Relaxed structures: amorphous SiO2/HfO2 with an oxide layer of 75% Ce and 25% La

Each slab has the added oxide between SiO2 below and HfO2 above. Learned potentials melted, quenched and relaxed it. DFT then relaxed only its middle, for up to 12 steps.

A slab (Ce6Hf24La2O111Si24), relaxed in r2SCAN:
167
Lattice="10.5 0 0 0 10.5 0 0 0 30" pbc="T T F"
O 9.397 2.346 5.489
O 0.727 4.237 5.523
O 8.346 4.826 5.496
Si 9.644 3.925 5.891
O 1.41 1.772 5.959
O 10.32 10.194 5.98
O 6.551 6.678 6.103
O 3.377 3.662 6.167
Si 10.37 1.303 6.275
Si 1.814 3.294 6.37
O 2.364 9.515 6.484
Si 7.235 5.285 6.613
O 4.699 8.564 6.708
O 6.019 4.172 6.758
Si 0.819 9.331 6.935
O 4.219 6.012 7.028
Si 5.361 7.169 7.095
Si 4.443 4.417 7.151
O 0.429 7.787 7.263
O 9.6 4.135 7.478
Si 3.451 9.07 7.612
O 9.992 1.498 7.857
O 1.483 3.366 7.967
O 7.773 5.666 8.122
O 0.869 9.965 8.435
O 2.749 7.837 8.45
Si 0.24 4.218 8.597
Si 1.226 7.245 8.612
O 5.928 7.349 8.623
O 4.053 10.207 8.615
O 4.112 3.984 8.675
O 0.948 5.666 8.708
Si 10.428 0.563 9.11
Si 6.956 6.357 9.364
O 8.987 0.079 9.708
O 6.175 0.829 9.729
Si 4.577 0.485 9.922
O 10.041 3.662 9.955
O 6.127 5.155 10.021
O 3.459 1.645 10.065
Si 4.68 4.474 10.123
O 0.753 7.788 10.061
O 0.841 1.226 10.237
Si 7.628 0.619 10.476
O 7.678 7.253 10.533
O 3.509 5.489 10.657
Si 2.16 1.834 11.017
O 8.055 2.113 10.992
O 1.927 3.438 11.233
O 4.85 3.385 11.323
O 4.463 10.171 11.304
Si 9.349 3.114 11.351
O 7.379 9.825 11.482
Si 1.304 7.56 11.557
Si 7.083 8.227 11.736
Si 2.487 4.854 11.755
O 5.464 7.9 11.842
O 2.777 8.195 11.771
O 1.309 5.959 11.949
Si 4.186 8.891 12.203
O 9.087 4.39 12.307
O 2.214 1.015 12.388
O 10.172 2.139 12.39
O 0.197 8.189 12.528
Si 4.845 3.822 12.912
O 5.842 5.099 13.035
O 3.337 4.641 13.131
Ce 0.405 10.472 13.069
O 7.671 7.837 13.199
Ce 9.546 6.315 13.647
O 4.247 8.983 13.812
O 4.841 2.637 13.942
O 9.217 0.22 14.343
Ce 5.022 6.59 14.319
La 9.654 3.064 14.479
O 1.528 9.921 14.631
O 8.264 4.868 14.837
O 0.443 5.273 14.813
O 9.549 7.778 15.25
O 3.049 7.108 15.298
Ce 8.027 9.149 15.325
O 5.015 4.979 15.562
Hf 3.051 9.206 15.639
O 0.91 2.408 15.924
O 6.769 0.43 15.959
La 3.71 2.833 15.961
O 6.677 6.995 15.968
O 3.731 0.492 16.28
Hf 6.999 4.89 16.34
O 6.526 2.933 16.474
Ce 1.611 6.233 16.709
O 8.962 1.94 16.75
O 4.86 8.823 16.776
Si 7.354 1.621 16.863
Si 0.081 1.956 17.232
O 1.863 8.634 17.254
O 3.012 4.727 17.495
O 7.644 9.043 17.567
Hf 4.978 0.082 17.847
O 0.399 0.519 17.821
O 8.33 4.789 17.818
Hf 5.951 7.505 17.866
O 5.881 5.462 18.095
O 4.258 1.984 18.285
O 6.915 1.106 18.374
O 0.307 3.063 18.391
O 0.401 6.223 18.373
O 3.924 6.99 18.639
Hf 1.374 9.716 18.93
O 3.42 10.111 19.119
Hf 4.179 4.861 19.213
O 7.466 7.188 19.353
O 5.677 9.003 19.405
Hf 7.541 5.101 19.539
O 9.976 8.821 19.504
Hf 7.966 9.17 19.477
O 5.936 3.713 19.891
O 2.824 3.489 20.027
Hf 3.468 1.615 20.142
O 8.596 3.307 20.196
Hf 0.207 7.003 20.174
Hf 7.05 2.004 20.271
Hf 3.968 7.991 20.317
O 1.948 8.211 20.255
Ce 0.383 3.578 20.372
O 8.324 0.386 20.605
O 1.667 0.798 20.569
O 5.299 0.936 20.729
O 9.149 5.77 20.702
O 4.938 6.132 20.704
O 1.53 5.574 20.768
O 0.006 1.995 22.347
O 3.512 1.991 22.344
O 7.012 1.992 22.345
O 0.005 7.246 22.359
O 3.511 7.242 22.356
O 7.013 7.245 22.358
O 3.514 4.717 22.548
O 7.016 4.718 22.55
O 0.013 9.966 22.545
O 3.513 9.964 22.542
O 7.014 9.964 22.545
O 0.014 4.719 22.552
Hf 1.763 0.58 22.828
Hf 5.265 0.579 22.828
Hf 8.763 0.582 22.83
Hf 1.764 5.832 22.842
Hf 5.266 5.831 22.841
Hf 8.763 5.835 22.845
Hf 0.014 3.243 23.934
Hf 3.514 3.242 23.93
Hf 7.015 3.241 23.933
Hf 0.012 8.499 23.94
Hf 3.514 8.498 23.937
Hf 7.014 8.497 23.939
O 1.763 1.949 24.298
O 5.263 1.948 24.3
O 8.762 1.949 24.305
O 1.761 7.203 24.312
O 5.263 7.202 24.313
O 8.761 7.203 24.32
O 1.767 4.39 24.364
O 5.264 4.388 24.363
O 8.765 4.391 24.366
O 1.765 9.645 24.359
O 5.262 9.644 24.36
O 8.764 9.646 24.362

A slab (Ce6Hf24La2O111Si24), relaxed in r2SCAN:
167
Lattice="10.5 0 0 0 10.5 0 0 0 30" pbc="T T F"
O 9.19 0.723 5.482
O 6.332 1.3 5.461
O 3.861 0.31 5.625
O 1.359 10.039 5.708
O 3.289 8.157 5.888
O 3.444 5.372 6.041
Si 7.74 1.018 6.236
Si 4.929 1.329 6.315
Si 2.856 9.693 6.271
Si 10.483 0.13 6.353
O 4.402 2.863 6.395
Si 3.821 6.833 6.667
O 5.456 6.79 6.684
O 1.947 3.514 7.04
Si 3.469 4.04 6.99
O 7.414 4.981 6.954
O 7.447 10.14 7.017
O 8.003 7.577 7.05
O 0.426 1.409 7.223
O 7.867 2.301 7.222
O 9.841 3.925 7.188
O 9.927 9.384 7.226
Si 6.879 6.454 7.379
Si 0.567 2.962 7.614
Si 8.284 3.799 7.65
Si 8.409 9.022 7.655
O 5.157 0.792 7.849
O 3.045 9.826 7.901
O 3.082 6.84 8.146
O 3.98 4.497 8.495
O 5.314 8.679 8.669
Si 4.472 10.071 8.674
O 6.716 6.516 8.998
O 0.556 2.949 9.233
O 8.104 3.951 9.242
O 8.279 9.181 9.247
Si 3.289 5.722 9.268
Si 5.63 7.465 9.754
O 1.99 5.203 10.018
O 4.423 0.084 10.18
O 4.37 6.432 10.249
Si 0.805 4.122 10.377
O 9.989 5.09 10.524
O 8.869 0.74 10.714
Si 8.507 4.463 10.719
Si 8.864 9.606 10.708
O 10.3 8.949 11.127
O 5.96 7.998 11.18
O 7.565 5.514 11.536
O 2.952 8.917 11.548
O 8.635 3.179 11.689
Si 3.94 10.178 11.674
O 1.102 3.535 11.825
O 7.88 9.23 11.909
Si 8.651 1.617 12.059
O 3.507 1.107 12.283
O 1.347 7.172 12.628
Si 0.461 8.543 12.579
Si 6.521 8.756 12.642
Ce 3.551 7.117 12.669
O 5.09 9.599 12.691
O 7.25 1.333 12.837
O 9.853 1.274 13.062
Si 7.168 5.742 13.12
O 1.153 9.891 13.25
O 6.468 7.222 13.381
Ce 4.051 2.725 13.497
O 3.099 4.679 13.478
O 9.741 8.201 13.601
O 6.313 4.487 13.672
Ce 0.804 4.476 13.798
Si 0.636 0.791 13.884
O 1.705 2.063 14.038
O 8.57 5.877 14.005
O 6.942 9.559 14.201
Si 6.895 0.697 14.316
O 5.386 1.239 14.649
O 3.839 7.104 14.581
O 9.791 3.571 14.834
Si 9.4 7.144 14.763
O 0.214 6.358 15.325
O 0.373 0.635 15.482
O 7.836 1.356 15.454
O 3.653 2.85 15.623
Ce 7.716 3.853 15.721
O 8.591 7.892 15.908
O 6.406 5.859 16.007
O 1.649 4.2 16.062
Ce 4.348 5.295 16.149
Hf 1.749 2.052 16.21
Ce 6.419 8.045 16.221
O 5.921 3.311 16.51
O 3.024 0.6 16.656
Hf 4.856 1.508 16.778
O 4.505 7.481 17.042
O 5.749 10.196 17.054
O 9 4.995 17.22
Hf 0.488 5.331 17.178
La 9.228 0.517 17.341
La 2.611 8.843 17.696
O 0.635 2.041 17.869
O 3.942 4.893 18.069
O 1.353 6.797 18.144
O 0.356 9.527 18.186
O 7.162 8.076 18.326
O 7.966 2.698 18.422
O 4.272 2.243 18.632
O 7.664 0.094 18.955
O 0.509 4.384 19.023
Hf 5.946 9.587 19.135
Hf 8.633 4.514 19.177
O 3.955 9.921 19.185
O 7.001 5.499 19.592
Hf 0.653 2.44 19.893
Hf 4.165 4.254 19.908
O 9.705 0.953 19.972
O 9.514 6.18 19.986
O 1.836 0.693 20.141
Hf 7.73 7.271 20.132
Hf 0.361 9.76 20.119
Hf 7.594 1.681 20.156
Hf 1.105 6.433 20.197
Hf 3.85 1.153 20.27
O 1.836 8.331 20.386
O 5.828 0.625 20.493
O 2.788 5.57 20.479
O 2.63 3.012 20.565
O 5.802 3.238 20.657
O 9.272 3.25 20.669
O 6.059 8.322 20.675
O 9.302 8.621 20.696
O 0.63 1.861 22.288
O 4.126 1.862 22.289
O 7.629 1.862 22.289
O 0.63 7.112 22.292
O 4.127 7.111 22.293
O 7.626 7.114 22.293
O 0.627 4.383 22.48
O 4.128 4.384 22.485
O 7.628 4.384 22.483
O 0.627 9.633 22.483
O 4.13 9.636 22.482
O 7.627 9.633 22.486
Hf 2.377 3.266 22.773
Hf 5.877 3.267 22.773
Hf 9.377 3.266 22.773
Hf 2.378 8.516 22.776
Hf 5.876 8.515 22.779
Hf 9.377 8.516 22.777
Hf 0.628 0.601 23.869
Hf 4.129 0.601 23.871
Hf 7.628 0.599 23.872
Hf 0.628 5.849 23.871
Hf 4.127 5.85 23.874
Hf 7.628 5.85 23.872
O 2.376 1.89 24.246
O 5.878 1.884 24.241
O 9.377 1.886 24.242
O 2.377 7.14 24.248
O 5.875 7.135 24.248
O 9.378 7.137 24.246
O 2.375 4.698 24.3
O 5.879 4.695 24.302
O 9.378 4.696 24.3
O 5.877 9.944 24.307
O 9.378 9.946 24.304
O 2.379 9.95 24.299

A slab (Ce6Hf24La2O111Si24), relaxed in r2SCAN:
167
Lattice="10.5 0 0 0 10.5 0 0 0 29" pbc="T T F"
O 3.067 4.83 5.021
O 5.625 4.54 5.141
O 4.667 7.1 5.09
O 2.52 8.545 5.217
O 5.421 1.825 5.402
O 1.335 2.779 5.431
Si 4.436 5.567 5.535
O 4.965 9.688 5.534
O 0.708 10.421 5.474
O 0.04 7.7 5.551
O 9.241 5.176 5.662
Si 4.02 8.399 5.826
O 3.071 0.876 5.923
O 7.597 3.036 5.9
Si 1.106 8.886 5.934
Si 1.522 1.25 6.037
Si 5.995 3.208 6.006
Si 2.011 4.146 6.063
Si 4.64 0.647 6.168
Si 10.241 6.297 6.329
O 1.077 5.396 6.517
Si 8.636 4.002 6.631
O 4.352 5.691 7.156
O 9.753 3.099 7.372
O 2.792 3.655 7.417
O 5.402 3.393 7.53
O 3.855 8.33 7.455
O 1.115 1.322 7.582
O 1.316 8.785 7.561
O 9.558 6.74 7.749
O 5.012 0.699 7.752
O 7.817 4.798 7.787
Si 4.153 4.334 8.015
Si 10.461 2.067 8.39
Si 2.661 8.774 8.478
O 9.495 0.802 8.732
Si 8.626 5.834 8.717
O 7.08 10.189 8.919
Si 5.484 10.471 9.126
O 2.375 10.034 9.471
O 4.332 4.577 9.614
Si 8.332 0.347 9.695
O 0.49 2.786 9.695
O 9.728 5.202 9.711
O 7.617 6.657 9.678
O 2.727 7.632 9.674
O 4.93 9.059 9.736
O 5.238 1.063 10.302
O 7.764 1.64 10.503
Si 3.978 8.112 10.67
O 8.899 9.716 10.766
Si 4.76 5.138 11.105
O 4.708 6.761 11.068
Si 10.236 5.699 11.169
Ce 1.181 9.293 11.221
Si 0.718 2.901 11.31
Si 7.431 6.397 11.271
Si 6.415 1.355 11.361
O 0.279 7.192 11.39
O 6.412 5.13 11.482
O 2.204 2.404 11.63
O 0.662 4.517 11.708
O 8.765 5.726 12.014
O 7.262 7.852 11.951
O 3.322 8.828 11.951
O 10.057 2.091 12.066
Si 8.012 9.295 12.118
O 6.783 10.41 12.168
O 4.003 4.443 12.301
O 6.065 2.451 12.44
O 1.373 10.469 12.825
Hf 3.307 2.758 13.233
O 3.944 0.848 13.323
O 8.99 9.348 13.369
Ce 7.731 3.829 13.6
La 10.135 1.089 14.114
O 1.554 8.267 14.132
Hf 2.948 9.629 14.082
O 9.626 3.804 14.175
O 7.849 1.798 14.291
Ce 5.902 0.75 14.411
O 1.731 2.775 14.427
La 10.119 7.154 14.408
O 4.833 2.769 14.848
O 4.853 9.225 14.826
O 7.825 5.806 14.926
O 1.259 5.673 15.361
Hf 0.576 3.805 15.771
O 4.193 5.063 15.756
O 2.82 10.436 15.939
Si 5.042 3.758 16.125
O 6.711 3.955 16.112
O 10.205 1.995 16.356
Si 7.839 5.131 16.402
O 5.873 0.621 16.466
O 9.59 7.693 16.493
O 9.412 4.765 16.721
Hf 2.701 5.948 16.774
Hf 4.439 9.541 16.841
O 3.339 7.84 17.123
O 1.905 3.853 17.29
O 4.746 3.077 17.585
O 7.572 5.799 17.898
O 0.57 0.074 17.992
O 7.782 0.254 17.997
Hf 9.659 6.612 18.062
Hf 9.472 1.44 18.179
Ce 2.311 1.52 18.171
O 1.022 6.015 18.218
O 4.196 0.501 18.293
O 4.078 5.646 18.287
Hf 6.106 1.523 18.438
O 5.642 8.643 18.423
O 7.919 2.817 18.453
O 0.186 2.69 19.085
O 9.549 8.155 19.355
Ce 4.044 7.515 19.483
Ce 7.595 9.3 19.531
Hf 1.028 4.411 19.571
Hf 7.532 4.417 19.639
O 2.177 8.222 19.623
O 2.664 3.076 19.716
Hf 4.283 4.201 19.656
Hf 0.694 9.533 19.703
O 5.934 3.075 19.871
O 9.466 5.242 19.925
O 9.438 0.275 20.091
O 2.124 0.438 20.08
O 6.218 0.386 20.095
O 5.94 5.67 20.16
O 2.644 5.579 20.254
O 0.728 4.34 21.779
O 4.225 4.338 21.781
O 7.725 4.339 21.779
O 0.727 9.59 21.777
O 4.225 9.588 21.779
O 7.727 9.589 21.776
O 0.728 1.617 21.972
O 4.227 1.616 21.973
O 7.726 1.616 21.972
O 0.728 6.867 21.973
O 4.227 6.865 21.976
O 7.728 6.865 21.972
Hf 2.476 0.503 22.262
Hf 5.976 0.503 22.261
Hf 9.477 0.504 22.261
Hf 2.476 5.752 22.265
Hf 5.977 5.752 22.264
Hf 9.477 5.753 22.263
Hf 0.728 3.088 23.362
Hf 4.227 3.088 23.363
Hf 7.727 3.088 23.362
Hf 0.727 8.34 23.362
Hf 4.228 8.338 23.363
Hf 7.728 8.339 23.36
O 2.474 4.383 23.739
O 5.976 4.384 23.738
O 9.477 4.382 23.735
O 2.475 9.633 23.736
O 5.978 9.634 23.735
O 9.475 9.633 23.733
O 2.478 1.941 23.787
O 5.977 1.943 23.787
O 9.476 1.941 23.786
O 2.477 7.192 23.788
O 5.979 7.194 23.786
O 9.477 7.192 23.787

A slab (Ce6Hf24La2O111Si24), relaxed in r2SCAN:
167
Lattice="10.5 0 0 0 10.5 0 0 0 30" pbc="T T F"
O 4.816 9.271 5.46
O 5.303 1.534 5.586
O 2.946 6.941 5.683
O 7.318 10.379 5.671
O 1.127 8.597 5.774
O 5.71 4.229 5.887
Si 5.718 0.02 6.033
O 1.994 0.681 6.103
O 0.053 6.23 6.25
O 5.503 6.865 6.168
Si 4.252 7.87 6.175
O 3.381 3.003 6.434
O 7.854 5.862 6.385
Si 1.434 7.113 6.369
O 9.991 10.393 6.377
O 0.699 2.908 6.543
Si 5.011 2.874 6.468
Si 1.025 9.971 6.602
Si 8.499 0.38 6.683
O 8.59 2.023 6.66
Si 6.28 5.552 6.674
Si 2.096 2.129 6.859
Si 9.253 5.872 7.218
Si 9.8 2.844 7.39
O 3.852 8.416 7.642
O 5.594 0.103 7.656
O 9.397 4.352 7.756
O 5.571 2.79 8.012
O 1.685 7.072 7.988
O 1.512 9.627 8.132
O 8.112 10.235 8.126
O 6.005 5.307 8.275
O 2.183 1.842 8.463
O 9.069 6.907 8.481
Si 2.499 8.381 8.524
O 10.091 1.973 8.727
Si 6.66 10.375 8.838
Si 5.738 3.947 9.151
O 6.836 8.768 9.378
Si 0.977 1.831 9.547
Si 8.281 7.926 9.593
O 7.037 3.407 10.032
O 4.383 4.03 10.027
O 6.481 0.889 10.088
O 2.929 8.257 10.052
O 9.32 9.062 10.238
O 0.746 0.484 10.421
O 1.103 3.161 10.426
O 7.919 6.838 10.722
Si 7.371 2.028 10.85
Si 9.855 10.379 11.004
O 8.795 1.212 11.073
Si 3.977 3.578 11.55
O 3.907 1.975 11.71
Si 1.085 3.726 11.942
Ce 3.828 7.944 12.039
O 2.627 4.258 12.118
O 0.128 4.997 12.199
Si 7.41 6.747 12.25
O 4.458 9.95 12.325
O 7.202 2.548 12.424
O 5.154 4.255 12.399
O 5.905 7.232 12.441
O 10.091 10.16 12.603
O 7.577 5.137 12.694
O 1.871 8.374 12.768
O 0.613 2.509 12.903
Si 4.083 0.884 12.951
Si 6.538 3.946 13.129
O 8.538 7.349 13.264
O 2.654 0.715 13.743
Ce 9.304 1.66 13.687
O 5.188 1.494 13.947
Hf 1.275 9.855 13.876
Ce 9.758 5.752 13.99
O 3.793 7.086 14.235
O 9.135 3.607 14.516
O 6.269 4.004 14.704
O 1.295 6.229 15.14
O 0.064 0.498 15.22
Si 2.562 7.319 15.255
O 7.945 1.307 15.405
O 1.968 8.815 15.459
O 8.717 5.695 15.946
Ce 5.787 2.007 15.966
La 5.534 6.26 15.968
O 0.576 3.671 16.439
O 5.713 8.414 16.438
O 4.238 0.774 16.461
O 8.963 8.481 16.509
Hf 9.031 3.595 16.612
O 3.213 6.692 16.64
La 1.935 1.355 16.842
O 3.232 3.555 16.869
Hf 1.713 5.184 16.964
Ce 8.827 10.485 17.005
O 7.136 3.347 17.207
Hf 8.933 6.88 17.621
O 9.502 1.939 17.826
O 6.673 0.599 17.956
O 5.255 4.75 17.961
Ce 4.896 9.496 17.955
O 0.382 6.13 18.08
Si 3.897 3.979 18.313
O 8.883 4.778 18.317
O 7.032 6.564 18.322
O 10.429 10.148 18.548
O 3.063 10.485 18.594
O 2.837 5.127 18.773
O 1.583 2.136 18.978
Hf 7.009 4.341 19.029
O 4.174 2.777 19.322
O 4.567 7.785 19.37
O 9.349 7.583 19.543
O 6.738 9.124 19.658
Hf 10.262 1.669 19.807
O 7.263 2.645 19.87
Hf 6.802 0.746 20.031
Hf 10.085 5.435 20.016
O 1.744 8.136 20.047
Hf 3.062 1.248 20.104
O 10.124 3.52 20.125
Hf 3.094 6.646 20.209
Hf 6.438 7.256 20.153
Hf 0.07 9.037 20.184
O 8.726 0.278 20.595
O 4.892 0.407 20.626
O 8.076 5.53 20.639
O 1.234 0.339 20.744
O 5.009 5.715 20.675
O 1.421 5.565 20.781
O 3.159 1.627 22.313
O 6.655 1.624 22.315
O 10.16 1.623 22.32
O 3.161 6.877 22.321
O 6.657 6.874 22.324
O 10.156 6.873 22.324
O 6.655 4.349 22.515
O 10.16 4.346 22.515
O 3.154 4.351 22.516
O 3.155 9.602 22.519
O 6.658 9.596 22.514
O 10.156 9.598 22.511
Hf 1.406 0.213 22.8
Hf 4.908 0.211 22.802
Hf 8.406 0.212 22.801
Hf 1.407 5.462 22.808
Hf 4.906 5.464 22.809
Hf 8.409 5.463 22.806
Hf 3.156 2.874 23.901
Hf 6.655 2.876 23.899
Hf 10.157 2.877 23.902
Hf 3.156 8.127 23.905
Hf 6.658 8.125 23.906
Hf 10.157 8.129 23.903
O 1.414 1.581 24.274
O 4.908 1.581 24.273
O 8.4 1.584 24.271
O 1.405 4.021 24.334
O 4.903 4.021 24.329
O 8.408 4.023 24.326
O 1.413 6.834 24.277
O 4.907 6.831 24.283
O 8.409 6.833 24.279
O 1.402 9.274 24.328
O 4.908 9.271 24.327
O 8.408 9.275 24.327

A slab (Ce6Hf24La2O111Si24), relaxed in r2SCAN:
167
Lattice="10.5 0 0 0 10.5 0 0 0 29" pbc="T T F"
O 3.835 1.949 5.005
O 5.42 7.312 5.003
O 4.566 9.791 5.087
O 7.179 9.641 5.165
O 4.214 4.76 5.252
O 2.009 0.063 5.438
O 2.869 7.014 5.542
O 0.617 8.298 5.495
O 9.753 10.49 5.496
Si 3.579 0.453 5.648
O 0.619 5.64 5.631
Si 5.799 8.831 5.569
Si 4.319 6.324 5.747
O 7.817 1.751 5.854
Si 3.627 3.347 5.851
Si 8.202 0.136 5.977
O 2.006 3.444 6.028
Si 0.658 9.84 5.993
O 9.778 3.491 6.139
Si 1.352 7.005 6.091
Si 0.667 4.243 6.461
Si 8.435 2.931 6.839
O 3.978 0.544 7.226
O 4.425 3.103 7.246
O 5.976 8.555 7.163
O 4.625 6.351 7.349
O 7.401 4.099 7.362
O 0.725 9.852 7.602
O 8.092 10.269 7.571
O 1.272 7.04 7.724
Si 4.677 1.736 8.085
O 0.771 4.534 8.059
O 8.822 2.155 8.205
Si 5.634 7.336 8.176
O 6.238 1.427 8.409
Si 7.788 0.97 8.62
Si 7.809 5.105 8.634
O 6.863 6.361 8.625
O 9.279 5.854 8.679
Si 0.402 5.984 8.654
O 2.522 8.821 9.19
Si 1.008 9.463 9.171
O 3.843 1.887 9.449
O 5.093 8.112 9.456
O 10.488 8.361 9.819
O 7.498 4.344 10.015
O 8.029 0.532 10.149
O 0.993 0.253 10.183
O 3.298 4.417 10.166
O 1.03 5.976 10.163
Si 3.703 8.443 10.193
Si 3.876 2.951 10.655
Si 2.464 5.621 10.831
O 3.456 6.944 10.902
O 5.432 3.082 11.088
O 3.877 9.549 11.307
Si 6.66 4.088 11.382
Si 7.965 0.093 11.72
O 2.923 2.417 11.825
Ce 10.044 7.642 11.892
O 8.525 9.085 11.928
Ce 1.411 0.977 12.143
O 6.025 5.358 12.161
O 6.474 0.251 12.303
O 0.174 2.991 12.281
O 7.817 3.424 12.325
O 2.237 5.501 12.395
O 9.022 1.076 12.549
O 1.013 9.097 12.813
Si 9.185 2.685 12.861
O 9.419 5.864 12.903
Hf 4.936 9.717 13.018
Hf 4.38 6.333 13.057
O 5.694 7.891 13.252
O 3.277 0.358 13.598
O 3.269 7.935 13.667
Si 1.753 8.338 14.111
La 0.956 4.66 14.155
O 3.646 4.707 14.181
O 9.278 3.258 14.378
Ce 7.899 5.237 14.441
O 0.86 7.03 14.404
O 1.192 1.383 14.618
O 6.145 3.601 14.778
O 5.544 6.02 14.923
Si 2.492 0.464 15.036
O 5.493 9.902 14.975
Si 4.882 4.526 15.221
O 7.871 7.347 15.158
O 1.88 9.448 15.306
Hf 5.906 8.067 15.587
O 8.094 0.659 15.801
La 6.044 1.535 16.013
O 3.494 1.053 16.152
O 9.155 5.294 16.185
Ce 9.971 0.88 16.412
O 4.345 4.027 16.624
O 4.319 7.656 16.665
Hf 8.681 7.459 17.058
O 6.984 8.63 17.236
O 9.774 9.119 17.424
O 1.22 0.473 17.519
O 9.869 2.782 17.578
O 7.144 2.995 17.75
O 7.247 6.011 17.803
O 2.005 2.755 17.941
O 2.063 5.945 17.951
Hf 8.67 4.382 18.081
O 5.368 0.734 18.237
Hf 3.215 1.01 18.231
Hf 3.265 4.267 18.317
Hf 3.443 7.553 18.402
O 9.713 6.445 18.505
O 2.974 9.499 18.456
O 4.476 5.692 19.04
O 4.298 2.737 19.185
Ce 0.656 9.648 19.239
Ce 6.482 9.583 19.266
Hf 0.586 2.5 19.428
O 9.981 0.826 19.527
Hf 6.242 2.526 19.466
O 5.067 8 19.516
Hf 0.782 5.89 19.585
Hf 6.298 6.249 19.556
O 9.983 4.216 19.666
O 7.207 4.366 19.945
O 1.833 7.668 19.941
O 2.093 1.001 19.991
O 2.04 4.306 20.045
O 7.585 7.814 20.022
O 7.295 0.935 20.056
O 0.869 2.591 21.676
O 6.115 2.607 21.675
O 0.873 6.094 21.677
O 6.118 6.097 21.675
O 0.866 9.6 21.671
O 6.117 9.595 21.668
O 3.393 2.601 21.875
O 8.643 2.601 21.87
O 3.396 6.098 21.871
O 8.648 6.095 21.864
O 3.393 9.6 21.863
O 8.64 9.596 21.874
Hf 2.278 0.849 22.157
Hf 7.531 0.849 22.157
Hf 2.28 4.349 22.162
Hf 7.527 4.349 22.16
Hf 2.281 7.85 22.155
Hf 7.53 7.844 22.156
Hf 4.864 2.601 23.261
Hf 10.114 2.596 23.258
Hf 4.866 6.1 23.26
Hf 10.114 6.095 23.258
Hf 4.864 9.599 23.251
Hf 10.117 9.596 23.256
O 0.907 0.844 23.63
O 6.157 0.851 23.623
O 0.907 4.345 23.632
O 6.158 4.352 23.635
O 6.158 7.849 23.627
O 0.908 7.851 23.624
O 3.717 0.847 23.682
O 8.968 0.85 23.684
O 8.966 4.349 23.686
O 3.717 4.352 23.692
O 8.967 7.842 23.684
O 3.717 7.853 23.681
